Relaxed structures from a DFT study of randomly placed Si vacancies in NiSi (Pnma); 12.0 per 100 lattice sites, or 24% of the Si sites

They can include metastable forms, forms that only their symmetry keeps from distorting, and reference structures, such as a clean host or a free molecule. Many lattices were held, and may come from another functional. Learned potentials proposed many of the starting structures, and made any amorphous part.

A periodic cell (96 Ni and 73 Si atoms), relaxed in PBEsol with the lattice free:
169
Lattice="-0.4542 5.5223 -10.945 -9.6334 -5.4974 -5.8786 -10.2235 6.5653 5.6815" pbc="T T T"
Ni -10.036 -0.117 -15.414
Ni -7.987 1.223 -14.824
Si -11.879 1.666 -14.276
Ni -10.411 0.518 -13.008
Ni -5.06 3.319 -12.986
Si -8.654 1.879 -12.623
Ni -10.705 2.926 -12.57
Ni -12.793 1.061 -12.212
Si -16.863 5.113 -11.964
Ni -7.386 0.031 -11.929
Si -11.623 4.979 -11.889
Ni -7.405 3.534 -11.791
Si -5.898 1.713 -11.579
Si -14.113 4.339 -11.493
Si -9.41 -0.676 -11.235
Si -10.881 1.208 -10.943
Si -4.397 3.79 -10.821
Si -9.543 3.605 -10.657
Si -14.217 1.916 -10.551
Ni -12.25 3.116 -10.627
Ni -9.655 -2.692 -10.302
Ni -8.009 5.402 -10.256
Ni -2.867 5.74 -10.23
Ni -15.24 5.921 -10.22
Ni -7.945 1.773 -10.063
Ni -10.443 5.748 -10.084
Ni -12.862 5.562 -9.996
Ni -17.687 5.458 -9.926
Ni -12.601 0.552 -9.681
Ni -15.611 3.546 -9.748
Si -1.895 3.632 -9.74
Ni -5.499 5.407 -9.73
Ni -7.825 -1.028 -9.541
Ni -5.357 2.117 -9.452
Si -11.56 -2.076 -9.064
Ni -10.172 -0.272 -9.117
Si -6.986 3.71 -9.108
Ni -10.432 2.204 -9.004
Ni -4.681 7.533 -8.652
Si -11.713 4.198 -8.598
Si -17.534 3.56 -8.538
Ni -14.021 7.432 -8.481
Ni -10.072 7.569 -8.527
Si -6.738 0.67 -8.443
Si -16.329 6.826 -8.421
Si -6.994 6.689 -8.307
Si -3.488 2.328 -8.235
Si -14.104 5.032 -8.155
Ni -14.621 1.776 -8.094
Si -9.263 5.389 -8.148
Si -3.941 5.361 -8.126
Si -13.854 -0.381 -8.049
Si -18.875 5.856 -7.975
Si -8.56 2.299 -7.803
Ni -9.694 -2.549 -7.744
Si -12.121 1.53 -7.678
Ni -5.274 3.649 -7.52
Ni -8.134 8.901 -7.462
Si -8.458 -0.703 -7.378
Ni -2.256 4.027 -7.433
Ni -10.603 9.614 -7.387
Ni -11.809 -0.952 -7.135
Ni -4.984 0.966 -7.052
Ni -15.718 3.832 -7.126
Si -12.206 7.99 -7.095
Ni -7.695 4.219 -6.957
Ni -10.304 3.639 -6.89
Ni -10.066 0.826 -6.763
Ni -12.972 3.496 -6.596
Ni -15.245 6.307 -6.575
Ni -18.289 4.139 -6.522
Ni -5.62 5.959 -6.536
Ni -10.602 6.253 -6.537
Ni -8.148 6.557 -6.394
Ni -12.748 10.317 -6.319
Ni -7.498 1.045 -6.196
Si -6.421 8.089 -6.151
Ni -7.764 -2.694 -6.051
Ni -13.509 0.719 -6.08
Ni -12.974 6.112 -6.062
Si -6.064 -0.836 -5.968
Si -9.958 -3.957 -5.931
Si -3.91 4.375 -5.689
Si -9.936 -1.314 -5.606
Si -14.828 2.563 -5.505
Si -9.79 10.24 -5.403
Si -11.168 2.155 -5.35
Ni -11.807 -2.676 -5.187
Ni -2.488 2.549 -5.219
Si -8.565 3.026 -5.221
Ni -6.075 3.014 -5.211
Si -16.309 4.901 -5.166
Si -11.438 4.674 -5.149
Ni -10.967 8.263 -5.119
Si -4.415 1.365 -4.85
Ni -17.066 2.823 -4.859
Ni -13.378 8.369 -4.861
Ni -8.361 8.47 -4.821
Si -13.642 -1.331 -4.727
Ni -11.66 -0.049 -4.72
Si -9.584 6.467 -4.482
Ni -7.812 -0.817 -4.393
Ni -7.743 4.989 -4.383
Si -14.579 6.536 -4.42
Ni -14.991 0.597 -4.158
Ni -9.411 1.149 -4.247
Ni -12.971 2.287 -4.133
Ni -5.363 5.377 -4.118
Ni -9.423 -2.851 -3.97
Si -6.892 1.233 -3.89
Ni -5.207 -0.577 -3.841
Si -1.385 1.068 -3.779
Ni -13.234 4.801 -3.725
Ni -4.133 3.365 -3.615
Si -12.081 6.891 -3.473
Si -6.964 6.913 -3.492
Ni -18.886 1.987 -3.31
Ni -15.272 3.002 -3.286
Si -6.635 -2.363 -3.199
Si -10.162 -0.802 -3.16
Ni -10.083 9.553 -3.1
Ni -10.696 4.945 -2.98
Si -16.773 1.264 -2.881
Si -10.912 2.599 -2.857
Ni -8.701 3.202 -2.861
Si -6.4 3.568 -2.911
Ni -15.68 5.352 -2.851
Si -13.01 0.41 -2.795
Ni -12.331 -1.731 -2.662
Si -3.196 -0.37 -2.571
Si -17.44 3.686 -2.593
Ni -14.807 -1.264 -2.496
Ni -4.734 1.378 -2.324
Si -7.982 -0.392 -2.117
Si -8.616 5.349 -2.119
Ni -10.126 7.227 -2.097
Si -13.423 3.1 -2.049
Ni -9.634 1.068 -1.646
Ni -14.786 1.214 -1.604
Ni -2.152 1.474 -1.586
Ni -7.142 1.651 -1.646
Si -13.786 5.553 -1.563
Ni -7.63 7.23 -1.281
Ni -12.611 7.424 -1.294
Ni -12.024 1.624 -1.054
Si -5.69 -0.101 -0.989
Si -10.944 9.089 -0.966
Ni -18.3 1.354 -0.928
Ni -5.153 3.538 -0.949
Ni -15.316 3.789 -0.867
Ni -10.167 3.582 -0.747
Si -11.162 5.686 -0.719
Ni -7.614 3.911 -0.602
Si -6.108 5.717 -0.551
Ni -12.612 3.955 -0.172
Si -4.01 1.699 -0.137
Si -16.274 2.054 0.091
Si -8.617 1.972 0.218
Si -9.409 7.4 0.228
Ni -6.222 2.026 0.616
Ni -13.014 6.185 0.801
Ni -7.842 5.875 0.965
Si -11.559 2.226 1.14
Si -14.411 3.874 1.294
Ni -10.531 5.621 1.441
Si -9.028 4.017 1.526
Si -6.567 4.047 1.572
Ni -12.39 4.102 2.296
Si -10.712 6.261 3.839

A periodic cell (96 Ni and 73 Si atoms), relaxed in PBEsol with the lattice free:
169
Lattice="0.1308 -0.0103 -11.0881 -10.7335 -9.5335 0.1092 -9.3142 8.0985 0.129" pbc="T T T"
Si -4.116 0.883 -10.767
Si -4.719 3.979 -10.761
Si -9.612 -8.138 -10.71
Si -9.29 -3.23 -10.709
Si -3.995 -2.529 -10.676
Ni -13.397 -0.752 -10.634
Si -9.473 0.23 -10.621
Si -9.165 3.871 -10.371
Ni -9.533 -5.548 -10.171
Ni -7.38 -4.437 -10.167
Ni -17.621 -2.069 -10.193
Ni -7.612 -1.107 -10.111
Ni -2.603 -0.736 -10.086
Ni -7.974 1.834 -10.078
Ni -16.904 0.955 -10.025
Ni -11.419 4.226 -10.009
Si -12.731 1.915 -9.855
Ni -13.559 -6.791 -9.774
Ni -6.799 4.06 -9.822
Si -13.245 -4.354 -9.7
Ni -0.156 -0.212 -9.697
Ni -4.819 -4.366 -9.543
Ni -5.087 -0.913 -9.492
Ni -14.792 -2.557 -9.428
Ni -10.055 -1.483 -9.4
Ni -12.237 -2.386 -9.283
Ni -10.353 1.927 -9.305
Ni -5.36 2.11 -9.302
Ni -8.41 5.699 -9.185
Ni -11.018 -7.155 -9.128
Ni -14.55 0.645 -9.121
Si -6.516 -2.78 -8.938
Si -16.757 -3.564 -8.685
Ni -12.03 0.107 -8.724
Si -6.763 0.483 -8.672
Si -1.897 0.94 -8.723
Si -10.624 6.032 -8.67
Si -6.494 -5.785 -8.554
Si -16.29 -0.795 -8.566
Ni -15.086 -5.089 -8.53
Ni -11.264 -4.656 -8.521
Si -8.843 -7.039 -8.37
Si -8.87 -4.453 -8.174
Si -18.555 -1.91 -7.956
Si -8.379 -1.333 -7.895
Si -13.75 -1.121 -7.915
Si -3.485 -0.987 -7.892
Ni -10.006 3.93 -7.901
Si -12.367 4.025 -7.938
Si -8.54 2.021 -7.829
Si -3.751 2.36 -7.757
Ni -13.593 2.122 -7.508
Si -7.634 4.342 -7.518
Ni -4.885 -2.821 -7.363
Ni -10.082 0.096 -7.375
Ni -10.162 -2.71 -7.34
Ni -5.072 0.523 -7.17
Ni -10.867 -8.71 -7.143
Ni -15.117 -2.987 -7.093
Ni -12.6 -2.954 -7.013
Si -11.232 1.972 -6.974
Ni -10.277 -6.267 -6.921
Ni -13.224 -5.322 -6.93
Ni -7.497 -3.056 -6.756
Ni -6.341 2.608 -6.841
Ni -9.119 6.102 -6.765
Ni -7.66 -5.788 -6.65
Ni -17.643 -0.421 -6.649
Ni -15.265 0.403 -6.623
Ni -7.639 0.381 -6.538
Ni -2.643 0.582 -6.489
Ni -11.549 5.652 -6.499
Si -5.116 4.474 -6.354
Ni -17.434 -3.099 -6.307
Si -11.211 -4.429 -6.063
Si -5.776 -4.625 -6.043
Si -11.412 -1.183 -6.029
Si -6.02 -1.235 -6.027
Si -12.119 -7.081 -5.929
Si -9.627 3.993 -5.661
Ni -13.653 -1.291 -5.6
Ni -12.789 3.237 -5.586
Si -0.803 -0.424 -5.519
Si -13.353 1.015 -5.511
Ni -3.716 2.68 -5.522
Si -15.994 -1.514 -5.366
Si -14.017 -3.701 -5.304
Si -9.366 -2.812 -5.221
Si -4.03 -2.616 -5.208
Si -9.522 0.36 -5.175
Ni -7.138 4.354 -5.219
Si -9.222 -5.903 -5.018
Si -4.346 0.571 -4.927
Ni -10.182 -7.998 -4.799
Ni -8.126 2.105 -4.719
Ni -7.617 -4.239 -4.599
Ni -7.78 -1.243 -4.573
Ni -17.048 0.51 -4.545
Ni -10.622 2.218 -4.533
Si -8.278 6.254 -4.523
Ni -12.143 -2.951 -4.38
Ni -2.603 -1.047 -4.307
Ni -12.832 -5.378 -4.239
Ni -11.338 4.568 -4.222
Ni -5.7 2.3 -4.12
Ni -15.37 -4.999 -3.975
Ni -14.722 0.191 -3.967
Ni -1.92 1.379 -4.003
Ni -10.392 -1.278 -3.893
Ni -10.321 -4.371 -3.823
Ni -5.057 -4.171 -3.779
Ni -5.106 -1.169 -3.73
Ni -16.94 -3.151 -3.621
Ni -12.222 0.449 -3.601
Si -6.696 -5.986 -3.52
Ni -14.518 -2.483 -3.476
Ni -8.987 4.08 -3.509
Si -6.974 0.578 -3.424
Si -11.159 -6.545 -3.343
Si -6.774 -2.69 -3.188
Ni -9.455 7.799 -3.186
Si -12.408 2.69 -3.131
Si -3.548 2.7 -3.11
Si -16.411 -1.062 -2.967
Si -6.844 4.184 -2.991
Si -8.885 -7.35 -2.704
Si -3.328 -2.918 -2.726
Si -10.177 5.824 -2.696
Si -12.474 -1.601 -2.647
Si -9.311 1.977 -2.56
Si -8.529 -4.28 -2.422
Si -8.687 -1.206 -2.394
Si -12.158 -4.255 -2.285
Si -3.316 -0.392 -2.254
Ni -14.331 1.924 -2.023
Si -15.254 -3.958 -1.934
Ni -5.22 0.827 -1.909
Ni -10.375 -2.743 -1.825
Si -18.325 -2.326 -1.797
Ni -5.189 3.388 -1.79
Ni -14.529 -0.769 -1.743
Ni -10.518 0.088 -1.673
Ni -10.672 3.816 -1.715
Ni -10.865 -7.999 -1.636
Ni -10.176 -5.575 -1.575
Ni -5.167 -2.615 -1.649
Ni -7.604 -5.991 -1.281
Ni -2.699 1.564 -1.27
Si -12.726 0.577 -1.233
Ni -7.961 0.575 -1.229
Ni -8.082 3.423 -1.146
Ni -7.634 -2.729 -1.027
Ni -13.663 -5.391 -0.852
Ni -13.518 -2.87 -0.851
Ni -17.276 -0.465 -0.934
Ni -6.505 5.457 -0.911
Ni -11.642 5.962 -0.809
Si -5.948 -4.517 -0.694
Si -1.096 -0.24 -0.741
Ni -12.993 3.488 -0.724
Si -6.132 -0.869 -0.613
Ni -9.088 5.882 -0.641
Si -11.042 2.11 -0.409
Si -6.408 2.097 -0.377
Si -15.765 -2.145 -0.34
Si -15.266 0.723 -0.262
Si -11.755 -6.454 -0.089
Si -11.481 -1.572 -0.149
Ni -11.532 -4.082 -0.024

A periodic cell (96 Ni and 73 Si atoms), relaxed in PBEsol with the lattice free:
169
Lattice="5.4077 -0.142 -11.3204 10.0842 5.332 5.4119 5.4971 -11.2443 -0.1331" pbc="T T T"
Si 6.338 -1.792 -11.131
Ni 10.619 -8.378 -10.226
Ni 8.112 -2.979 -10.25
Ni 5.246 -0.074 -10.076
Ni 7.863 -0.429 -9.914
Ni 8.533 -6.973 -9.724
Ni 10.711 -3.024 -9.698
Si 9.297 -9.815 -9.151
Si 8.705 1.601 -8.876
Si 12.2 -7.743 -8.796
Si 9.317 -4.667 -8.619
Si 9.114 -1.711 -8.556
Ni 11.808 -9.991 -8.547
Ni 6.372 -1.682 -8.424
Si 12.164 -4.261 -8.115
Si 6.85 -3.905 -8.086
Si 11.983 -1.689 -8.109
Ni 10.057 -8.174 -7.669
Ni 15.094 -5.27 -7.57
Si 8.108 -6.956 -7.533
Ni 10.341 2.35 -7.386
Ni 12.683 3.359 -7.369
Ni 8.239 -0.003 -7.316
Ni 12.922 -6.275 -7.205
Ni 4.415 0.093 -7.193
Ni 10.367 -3.062 -7.126
Ni 13.372 -8.743 -6.972
Ni 16.259 -3.334 -7.019
Ni 10.702 -0.187 -7.023
Ni 10.637 -5.573 -6.909
Si 8.206 -9.477 -6.813
Ni 13.321 -0.222 -6.836
Ni 13.384 -2.841 -6.721
Ni 8.283 -4.864 -6.569
Ni 7.843 -2.36 -6.589
Si 15.217 -1.399 -6.583
Si 14.899 -7.166 -6.351
Si 14.123 1.94 -6.35
Si 5.602 -1.741 -6.235
Si 6.324 0.871 -6.22
Si 11.523 -7.549 -5.778
Si 16.492 -5.23 -5.718
Ni 18.443 -3.782 -5.717
Si 9.347 1.185 -5.593
Ni 9.269 -6.93 -5.497
Si 12.481 -4.694 -5.535
Si 9.663 -1.542 -5.529
Si 11.717 2.811 -5.38
Ni 10.056 -9.253 -5.265
Si 6.746 -3.797 -5.253
Ni 2.809 -0.01 -5.197
Si 7.115 -6.699 -5.091
Si 17.242 0.218 -5.148
Ni 18.337 -6.309 -4.974
Si 9.93 -4.247 -5.045
Si 11.817 -0.269 -4.984
Ni 14.697 -4.013 -4.938
Ni 11.632 -2.673 -4.851
Si 16.645 -2.623 -4.876
Ni 7.746 -0.462 -4.892
Ni 7.599 -8.881 -4.643
Ni 13.385 -6.692 -4.589
Ni 13.9 -1.411 -4.602
Ni 5.26 -0.255 -4.461
Ni 15.647 1.693 -4.533
Ni 7.175 1.963 -4.389
Ni 16.032 -6.961 -4.259
Ni 13.235 1.403 -4.312
Ni 5.631 -5.392 -4.02
Ni 8.339 -2.738 -3.995
Ni 10.956 -5.996 -3.926
Ni 10.715 1.451 -3.764
Ni 8.38 -5.296 -3.611
Si 3.583 -1.489 -3.626
Si 14.246 3.447 -3.56
Ni 16.847 -4.475 -3.483
Si 9.195 -7.73 -3.424
Ni 3.898 -3.68 -3.356
Ni 16.311 -0.975 -3.37
Ni 10.275 -1.11 -3.35
Ni 12.793 -4.398 -3.197
Si 8.989 2.95 -3.18
Si 14.827 -5.478 -3.12
Si 14.837 -2.811 -3.018
Si 6.735 -1.294 -3.022
Si 8.605 0.527 -3.006
Si 14.323 0.032 -2.893
Si 5.342 1.521 -2.949
Si 6.69 -3.786 -2.781
Ni 10.347 -3.649 -2.769
Si 12.352 -2.012 -2.795
Ni 3.183 0.63 -2.842
Si 17.795 -6.468 -2.665
Si 12.452 -6.728 -2.408
Si 6.974 -6.565 -2.185
Si 12.345 1.374 -2.153
Si 9.992 -5.661 -1.804
Ni 4.995 -0.624 -1.764
Ni 7.254 2.187 -1.826
Ni 10.856 3.108 -1.815
Ni 7.974 -8.588 -1.726
Ni 5.124 -5.069 -1.68
Si 8.904 -2.058 -1.681
Ni 10.589 -7.872 -1.619
Ni 2.634 -1.676 -1.42
Ni 6.564 -10.957 -1.343
Ni 2.713 -4.271 -1.258
Ni 16.328 -2.831 -1.324
Ni 10.25 0.573 -1.289
Ni 13.407 3.262 -1.284
Ni 16.239 -5.526 -1.202
Ni 13.531 -3.028 -1.186
Ni 8.006 -4.688 -1.116
Ni 7.571 -0.26 -1.13
Ni 15.785 -0.119 -1.114
Si 5.764 -8.827 -1.044
Si 13.949 -5.247 -0.961
Ni 13.086 -0.517 -0.972
Ni 6.573 -2.539 -0.895
Ni 11.044 -2.036 -0.932
Ni 11.741 -4.577 -0.612
Si 4.382 -2.843 -0.646
Si 3.319 0.434 -0.535
Si 8.981 2.766 -0.545
Si 4.393 -6.888 -0.444
Si 5.71 1.197 -0.347
Si 14.382 1.45 -0.173
Ni 12.613 -7.006 -0.148
Si 9.784 -3.678 0.096
Si 9.255 -8.19 0.179
Si 14.747 -1.775 0.192
Ni 12.153 1.636 0.176
Ni 7.354 -6.881 0.335
Si 6.252 -4.891 0.344
Si 11.351 3.764 0.284
Ni 7.37 -9.346 0.533
Ni 10.093 -6.137 0.483
Ni 4.096 -4.858 0.56
Ni 15.074 -3.969 0.601
Si 11.27 -0.368 0.587
Ni 9.16 -1.403 0.703
Ni 14.902 -6.525 0.817
Si 6.834 -1.118 0.888
Ni 7.649 1.147 0.884
Ni 7.708 -3.442 1.136
Ni 12.713 -2.247 1.054
Si 13.008 -5.13 1.334
Ni 9.965 2.026 1.327
Ni 11.169 -8.525 1.391
Si 16.608 -5.301 1.75
Ni 5.042 0.239 1.812
Si 8.381 -5.603 1.925
Ni 11.066 -4.199 1.905
Si 8.045 3.188 1.88
Si 9.073 0.148 2.399
Si 13.234 -0.49 2.508
Si 10.962 -6.635 2.648
Ni 14.926 -2.133 2.612
Ni 10.938 -1.333 2.584
Si 11.763 2.139 2.557
Si 9.242 -2.896 2.665
Ni 14.656 -4.69 2.853
Si 6.741 1.323 3.12
Si 12.862 -3.106 3.172
Ni 9.932 3.435 3.453
Ni 12.392 -5.264 3.755
Ni 10.381 0.838 4.12
Si 14.357 -6.141 4.544
Ni 12.258 -1.253 4.632
